Relaxed structures: Fm-3m Ca(110) on P42/mnm MoO2(101)

5 cells of Ca(110) on 4 of MoO2(101), with [001] along [10-1]; the film is strained by +0.9% and +0.0% in the plane and −0.2% along its normal. The learned potential PET-MAD placed the film on the substrate, for up to three pairs of terminations. DFT then relaxed up to 6 Å on each side of the interface, with the rest of the substrate held and the rest of the film rigid, and the same atoms of each slab alone.

The interface (Ca30Mo40O80), relaxed in r2SCAN+rVV10:
150
Lattice="0 5.6079 0 -19.6479 0 0 0 0 34.56" pbc="T T F"
O -18.526 1.42 6.662
O -13.614 1.42 6.662
O -8.702 1.42 6.662
O -3.791 1.42 6.662
O -18.31 4.228 6.663
O -13.398 4.228 6.663
O -8.486 4.228 6.663
O -3.574 4.228 6.663
Mo -17.347 2.648 7.4
Mo -12.435 2.648 7.4
Mo -7.523 2.648 7.4
Mo -2.611 2.648 7.4
Mo -19.487 5.453 7.4
Mo -14.575 5.453 7.4
Mo -9.663 5.453 7.4
Mo -4.751 5.453 7.4
O -16.092 1.129 7.861
O -11.18 1.129 7.861
O -6.268 1.129 7.861
O -1.356 1.129 7.861
O -15.835 3.932 7.859
O -10.923 3.932 7.859
O -6.011 3.932 7.859
O -1.099 3.932 7.859
O -18.567 0.258 9.013
O -13.655 0.258 9.013
O -8.743 0.258 9.013
O -3.831 0.258 9.013
O -18.272 3.062 9.011
O -13.36 3.062 9.011
O -8.448 3.062 9.011
O -3.536 3.062 9.011
Mo -17.128 1.494 9.573
Mo -12.216 1.494 9.573
Mo -7.304 1.494 9.573
Mo -2.392 1.494 9.573
Mo -14.798 4.297 9.57
Mo -9.886 4.297 9.57
Mo -4.974 4.297 9.57
Mo -0.062 4.297 9.57
O -15.724 2.633 10.331
O -10.812 2.633 10.331
O -5.9 2.633 10.331
O -0.988 2.633 10.331
O -16.201 5.438 10.332
O -11.289 5.438 10.332
O -6.377 5.438 10.332
O -1.465 5.438 10.332
O -18.173 1.468 11.36
O -13.261 1.468 11.36
O -8.349 1.468 11.36
O -3.437 1.468 11.36
O -18.663 4.268 11.361
O -13.751 4.268 11.361
O -8.839 4.268 11.361
O -3.927 4.268 11.361
Mo -14.736 2.611 12.106
Mo -9.824 2.611 12.106
Mo -4.912 2.611 12.106
Mo 0 2.611 12.106
Mo -17.192 5.415 12.106
Mo -12.28 5.415 12.106
Mo -7.368 5.415 12.106
Mo -2.456 5.415 12.106
O -15.788 1.022 12.663
O -10.862 1.032 12.681
O -5.95 1.001 12.651
O -1.048 1.015 12.695
O -16.148 3.826 12.693
O -11.209 3.83 12.666
O -6.326 3.792 12.697
O -1.432 3.789 12.68
O -13.652 3.043 13.739
O -13.305 0.239 13.781
O -8.388 0.234 13.755
O -3.493 0.193 13.752
O -18.232 0.311 13.759
O -18.628 3.116 13.782
O -8.817 3.053 13.774
O -3.937 2.993 13.918
Mo -14.742 1.443 14.242
Mo -4.97 1.3 14.343
Mo 0.001 1.505 14.262
Mo -7.382 4.234 14.312
Mo -2.457 4.232 14.303
Mo -17.183 4.324 14.302
Mo -12.206 4.269 14.3
Mo -9.825 1.404 14.369
O -16.193 2.694 15.021
O -0.926 5.313 15.025
O -15.682 5.426 14.951
O -6.605 2.468 15.125
O -5.792 5.162 15.086
O -10.753 5.34 15.059
O -11.349 2.553 15.172
O -1.534 2.568 15.155
O -13.073 4.088 16.148
O -18.761 1.827 16.311
O -8.433 4.22 16.332
O -3.221 4.588 16.284
O -14.002 1.173 16.418
O -17.76 4.803 16.38
Ca -5.059 3.251 16.537
Mo -9.568 0.38 16.641
Mo -4.567 0.399 16.619
Mo -12.611 2.299 16.648
Mo -0.261 0.311 16.744
Mo -7.879 2.156 16.724
Mo -15.998 0.26 16.85
Mo -16.857 2.238 16.796
Mo -1.896 1.834 16.955
O -6.294 0.946 17.204
O -11.322 1.008 17.401
O -15.861 3.499 17.959
Ca -13.11 5.07 18.048
O -3.404 1.058 18.133
O -6.558 3.161 18.186
Ca -7.486 5.032 18.314
O -8.792 1.37 18.446
O -12.774 2.844 18.52
Ca -2.35 4.658 18.507
O -0.195 5.275 18.583
O -17.221 1.109 18.74
Ca -17.743 4.523 18.691
O -1.424 2.609 18.752
Ca -10.807 1.986 19.415
Ca -15.149 2.081 19.451
Ca -19.235 1.623 19.689
Ca -7.159 2.131 19.945
Ca -3.151 1.902 20.143
Ca -12.874 4.797 21.992
Ca -5.054 4.79 22.026
Ca -1.063 4.695 22.139
Ca -9.025 4.821 22.069
Ca -16.751 4.813 22.218
Ca -18.754 1.984 23.953
Ca -14.824 1.984 23.953
Ca -10.895 1.984 23.953
Ca -6.965 1.984 23.953
Ca -3.036 1.984 23.953
Ca -16.796 4.782 25.885
Ca -12.866 4.782 25.885
Ca -8.937 4.782 25.885
Ca -5.007 4.782 25.885
Ca -1.078 4.782 25.885
Ca -18.767 1.978 27.761
Ca -14.837 1.978 27.761
Ca -10.907 1.978 27.761
Ca -6.978 1.978 27.761
Ca -3.048 1.978 27.761

The strained slab of Fm-3m Ca(110) alone (Ca30), relaxed in r2SCAN+rVV10:
30
Lattice="0 5.6079 0 -19.6479 0 0 0 0 23.04" pbc="T T F"
Ca -16.623 4.882 6.748
Ca -12.694 4.882 6.744
Ca -8.764 4.884 6.745
Ca -4.837 4.883 6.746
Ca -0.907 4.883 6.742
Ca -18.584 2.079 8.603
Ca -14.653 2.079 8.606
Ca -10.723 2.08 8.605
Ca -6.794 2.079 8.607
Ca -2.864 2.08 8.605
Ca -16.612 4.889 10.524
Ca -12.683 4.889 10.525
Ca -8.752 4.889 10.521
Ca -4.819 4.889 10.524
Ca -0.889 4.888 10.523
Ca -18.576 2.086 12.491
Ca -14.646 2.086 12.491
Ca -10.717 2.086 12.491
Ca -6.787 2.086 12.491
Ca -2.857 2.086 12.491
Ca -16.618 4.883 14.422
Ca -12.688 4.883 14.422
Ca -8.759 4.883 14.422
Ca -4.829 4.883 14.422
Ca -0.899 4.883 14.422
Ca -18.588 2.08 16.298
Ca -14.659 2.08 16.298
Ca -10.729 2.08 16.298
Ca -6.8 2.08 16.298
Ca -2.87 2.08 16.298
